Relaxed structures: Fm-3m LiI(100) on P42/mnm SnO2(100)

6 cells of LiI(100) on 7 of SnO2(100), with [001] along [01-1]; the film is strained by +4.9% and −5.0% in the plane and +0.5% along its normal. The learned potential PET-MAD placed the film on the substrate, for up to three pairs of terminations. DFT then relaxed up to 6 Å on each side of the interface, with the rest of the substrate held and the rest of the film rigid, and the same atoms of each slab alone.

The interface (42 I, 42 Li, 112 O and 56 Sn atoms), relaxed in r2SCAN+rVV10:
252
Lattice="3.2048 4.7519 0 -16.0241 9.5039 0 0 0 53.76" pbc="T T F"
O -0.001 1.725 7.129
O -9.615 6.477 7.129
O -6.41 6.477 7.129
O -3.206 6.477 7.129
O -0.001 6.477 7.129
O -12.82 11.229 7.129
O -9.615 11.229 7.129
Sn -1.603 2.321 8.163
Sn -11.218 7.073 8.163
Sn -8.013 7.073 8.163
Sn -4.808 7.073 8.163
Sn -1.603 7.073 8.163
Sn -14.423 11.825 8.163
Sn -11.218 11.825 8.163
O -3.205 3.425 9.022
O 0 3.425 9.022
O -12.819 8.177 9.022
O -9.614 8.177 9.022
O -6.41 8.177 9.022
O -3.205 8.177 9.022
O -12.819 12.929 9.022
O -1.604 0.973 9.68
O -8.013 5.725 9.68
O -4.809 5.725 9.68
O -1.604 5.725 9.68
O -14.423 10.477 9.68
O -11.218 10.477 9.68
O -8.013 10.477 9.68
Sn -0.001 0.005 10.565
Sn -6.411 4.757 10.565
Sn -3.206 4.757 10.565
Sn -0.001 4.757 10.565
Sn -12.821 9.509 10.565
Sn -9.616 9.509 10.565
Sn -6.411 9.509 10.565
O -4.809 3.822 11.473
O -1.604 3.822 11.473
O 1.601 3.822 11.473
O -14.423 8.574 11.473
O -11.218 8.574 11.473
O -8.013 8.574 11.473
O -4.809 8.574 11.473
O 0 1.451 12.024
O -9.614 6.203 12.024
O -6.41 6.203 12.024
O -3.205 6.203 12.024
O 0 6.203 12.024
O -12.819 10.955 12.024
O -9.614 10.955 12.024
Sn -1.602 2.376 12.937
Sn 1.602 2.376 12.937
Sn -11.217 7.128 12.937
Sn -8.012 7.128 12.937
Sn -4.807 7.128 12.937
Sn -1.602 7.128 12.937
Sn -11.217 11.88 12.937
O -3.205 3.3 13.861
O 0 3.3 13.861
O -12.819 8.052 13.861
O -9.614 8.052 13.861
O -6.41 8.052 13.861
O -3.205 8.052 13.861
O -12.819 12.803 13.861
O -8.012 5.676 14.389
O -4.807 5.676 14.389
O -1.602 5.676 14.389
O 1.602 5.676 14.389
O -14.422 10.427 14.389
O -11.217 10.427 14.389
O -8.012 10.427 14.389
Sn 0 0 15.313
Sn -6.41 4.752 15.313
Sn -3.205 4.752 15.313
Sn 0 4.752 15.313
Sn -12.819 9.504 15.313
Sn -9.614 9.504 15.313
Sn -6.41 9.504 15.313
O -4.807 3.828 16.237
O -1.602 3.828 16.237
O 1.602 3.828 16.237
O -14.422 8.58 16.237
O -11.217 8.58 16.237
O -8.012 8.58 16.237
O -4.807 8.58 16.237
O 0 1.452 16.765
O -9.614 6.204 16.765
O -6.41 6.204 16.765
O -3.205 6.204 16.765
O 0 6.204 16.765
O -12.819 10.956 16.765
O -9.614 10.956 16.765
Sn -1.602 2.376 17.689
Sn 1.602 2.376 17.689
Sn -11.217 7.128 17.689
Sn -8.012 7.128 17.689
Sn -4.807 7.128 17.689
Sn -1.602 7.128 17.689
Sn -11.217 11.88 17.689
O -3.205 3.3 18.613
O 0 3.3 18.613
O -12.819 8.052 18.613
O -9.614 8.052 18.613
O -6.41 8.052 18.613
O -3.205 8.052 18.613
O -12.819 12.803 18.613
O -8.012 5.676 19.142
O -4.807 5.676 19.142
O -1.602 5.676 19.142
O 1.602 5.676 19.142
O -14.422 10.427 19.142
O -11.217 10.427 19.142
O -8.012 10.427 19.142
Sn 0 0 20.065
Sn -6.41 4.752 20.065
Sn -3.205 4.752 20.065
Sn 0 4.752 20.065
Sn -12.819 9.504 20.065
Sn -9.614 9.504 20.065
Sn -6.41 9.504 20.065
O -4.814 3.827 20.978
O -1.611 3.808 20.954
O 1.612 3.805 20.962
O -14.407 8.588 20.984
O -11.215 8.578 20.958
O -8.015 8.566 20.965
O -4.811 8.56 20.975
O 0.005 1.414 21.54
O -9.624 6.18 21.543
O -6.418 6.162 21.545
O -3.2 6.184 21.541
O -0.008 6.182 21.542
O -12.789 10.953 21.545
O -9.623 10.96 21.553
Sn -1.61 2.371 22.432
Sn -8.017 7.115 22.414
Sn -4.808 7.088 22.43
Sn -1.594 7.148 22.447
Sn -11.233 7.178 22.419
Sn -14.398 11.863 22.446
Sn -11.211 11.954 22.48
O 0.005 3.361 23.192
O -3.211 3.39 23.308
O -9.598 8.119 23.272
O -6.412 8.091 23.269
O -3.239 8.091 23.301
O -12.784 8.151 23.392
O -12.817 12.882 23.366
O -1.611 1.035 23.99
O -8.005 5.799 24.008
O -4.843 5.784 24.037
O -1.606 5.825 23.988
O -14.42 10.543 24.022
O -11.194 10.568 23.97
O -7.98 10.615 23.961
Sn -0.014 4.66 24.699
Sn -9.571 9.501 24.726
Sn -6.418 9.45 24.742
Sn -6.427 4.637 24.821
Sn -3.183 4.708 24.903
Sn 3.191 4.733 24.939
Sn -12.779 9.548 24.933
O -1.538 3.836 25.652
O 1.513 3.81 25.671
O -7.999 8.794 25.743
O -4.853 3.87 25.773
O -4.873 8.727 25.809
O -14.371 8.729 25.858
O -11.062 8.914 25.906
Li 1.234 3.441 27.476
Li -5.183 7.876 27.522
I -0.627 1.353 27.577
Li -4.717 3.581 27.629
I -3.032 5.966 27.569
I -12.716 11.174 27.687
Li -14.326 8.779 27.78
Li -10.511 9.308 27.784
I -12.07 7.247 28.548
I -6.776 4.865 28.788
I -7.714 8.447 28.82
Li -9.415 6.131 29.053
I -3.846 2.868 31.271
I 0.324 3.685 31.271
I -14.743 9.224 31.326
Li -12.043 7.541 31.507
Li -6.369 4.408 31.593
Li -7.431 8.272 31.629
I -10.541 9.983 31.593
Li -1.2 1.259 31.66
Li -2.263 5.253 31.691
I -9.357 6.085 31.749
I -4.864 6.849 31.652
Li -12.939 11.478 31.701
I -1.286 1.296 34.549
Li -3.957 2.88 34.549
Li 0.316 3.672 34.549
I -6.628 4.464 34.549
I -2.354 5.256 34.549
Li -9.298 6.048 34.549
Li -5.025 6.84 34.549
I -11.969 7.631 34.549
I -7.696 8.424 34.549
Li -14.64 9.216 34.549
Li -10.366 10.008 34.549
I -13.037 11.592 34.549
Li -1.286 1.296 37.549
I -3.957 2.88 37.549
I 0.316 3.672 37.549
Li -6.628 4.464 37.549
Li -2.354 5.256 37.549
I -9.298 6.048 37.549
I -5.025 6.84 37.549
Li -11.969 7.631 37.549
Li -7.696 8.424 37.549
I -14.64 9.216 37.549
I -10.366 10.008 37.549
Li -13.037 11.592 37.549
I -1.286 1.296 40.55
Li -3.957 2.88 40.55
Li 0.316 3.672 40.55
I -6.628 4.464 40.55
I -2.354 5.256 40.55
Li -9.298 6.048 40.55
Li -5.025 6.84 40.55
I -11.969 7.631 40.55
I -7.696 8.424 40.55
Li -14.64 9.216 40.55
Li -10.366 10.008 40.55
I -13.037 11.592 40.55
I -3.95 2.883 43.477
I 0.323 3.675 43.477
I -9.292 6.051 43.477
I -5.019 6.843 43.477
I -14.633 9.219 43.477
I -10.36 10.011 43.477
Li -1.265 1.296 43.614
Li -6.606 4.463 43.614
Li -2.333 5.255 43.614
Li -11.947 7.631 43.614
Li -7.674 8.424 43.614
Li -13.016 11.591 43.614
Li -3.952 2.873 46.27
Li 0.321 3.665 46.27
Li -9.293 6.041 46.27
Li -5.02 6.833 46.27
Li -14.635 9.209 46.27
Li -10.361 10.001 46.27
I -1.279 1.286 46.55
I -6.621 4.454 46.55
I -2.348 5.246 46.55
I -11.962 7.622 46.55
I -7.689 8.414 46.55
I -13.03 11.582 46.55

The strained slab of Fm-3m LiI(100) alone (42 I and 42 Li atoms), relaxed in r2SCAN+rVV10:
84
Lattice="3.2048 4.7519 0 -16.0241 9.5039 0 0 0 32" pbc="T T F"
I -1.296 1.349 6.991
I -6.631 4.511 6.999
I -2.363 5.311 6.989
I -11.965 7.682 6.986
I -7.689 8.47 6.991
I -13.043 11.642 6.992
Li -3.764 2.815 7.293
Li 0.515 3.599 7.291
Li -9.096 5.969 7.306
Li -4.84 6.758 7.305
Li -14.421 9.126 7.3
Li -10.149 9.927 7.294
Li -1.23 1.317 9.908
Li -6.544 4.462 9.942
Li -2.292 5.268 9.906
Li -11.896 7.652 9.925
Li -7.641 8.439 9.924
Li -12.994 11.613 9.909
I -3.971 2.937 10.077
I 0.297 3.732 10.076
I -9.32 6.107 10.079
I -5.043 6.899 10.084
I -14.66 9.274 10.072
I -10.38 10.074 10.076
I -1.293 1.347 13.012
Li -3.964 2.931 13.012
Li 0.309 3.723 13.012
I -6.635 4.515 13.012
I -2.362 5.307 13.012
Li -9.305 6.099 13.012
Li -5.032 6.891 13.012
I -11.976 7.683 13.012
I -7.703 8.475 13.012
Li -14.647 9.267 13.012
Li -10.374 10.059 13.012
I -13.044 11.643 13.012
Li -1.293 1.347 16.012
I -3.964 2.931 16.012
I 0.309 3.723 16.012
Li -6.635 4.515 16.012
Li -2.362 5.307 16.012
I -9.305 6.099 16.012
I -5.032 6.891 16.012
Li -11.976 7.683 16.012
Li -7.703 8.475 16.012
I -14.647 9.267 16.012
I -10.374 10.059 16.012
Li -13.044 11.643 16.012
I -1.293 1.347 19.013
Li -3.964 2.931 19.013
Li 0.309 3.723 19.013
I -6.635 4.515 19.013
I -2.362 5.307 19.013
Li -9.305 6.099 19.013
Li -5.032 6.891 19.013
I -11.976 7.683 19.013
I -7.703 8.475 19.013
Li -14.647 9.267 19.013
Li -10.374 10.059 19.013
I -13.044 11.643 19.013
I -3.958 2.934 21.94
I 0.316 3.726 21.94
I -9.299 6.102 21.94
I -5.026 6.894 21.94
I -14.64 9.27 21.94
I -10.367 10.062 21.94
Li -1.272 1.347 22.077
Li -6.613 4.515 22.077
Li -2.34 5.307 22.077
Li -11.954 7.683 22.077
Li -7.681 8.475 22.077
Li -13.023 11.643 22.077
Li -3.959 2.925 24.733
Li 0.314 3.717 24.733
Li -9.3 6.093 24.733
Li -5.027 6.885 24.733
Li -14.642 9.26 24.733
Li -10.369 10.052 24.733
I -1.287 1.337 25.014
I -6.628 4.505 25.014
I -2.355 5.297 25.014
I -11.969 7.673 25.014
I -7.696 8.465 25.014
I -13.038 11.633 25.014
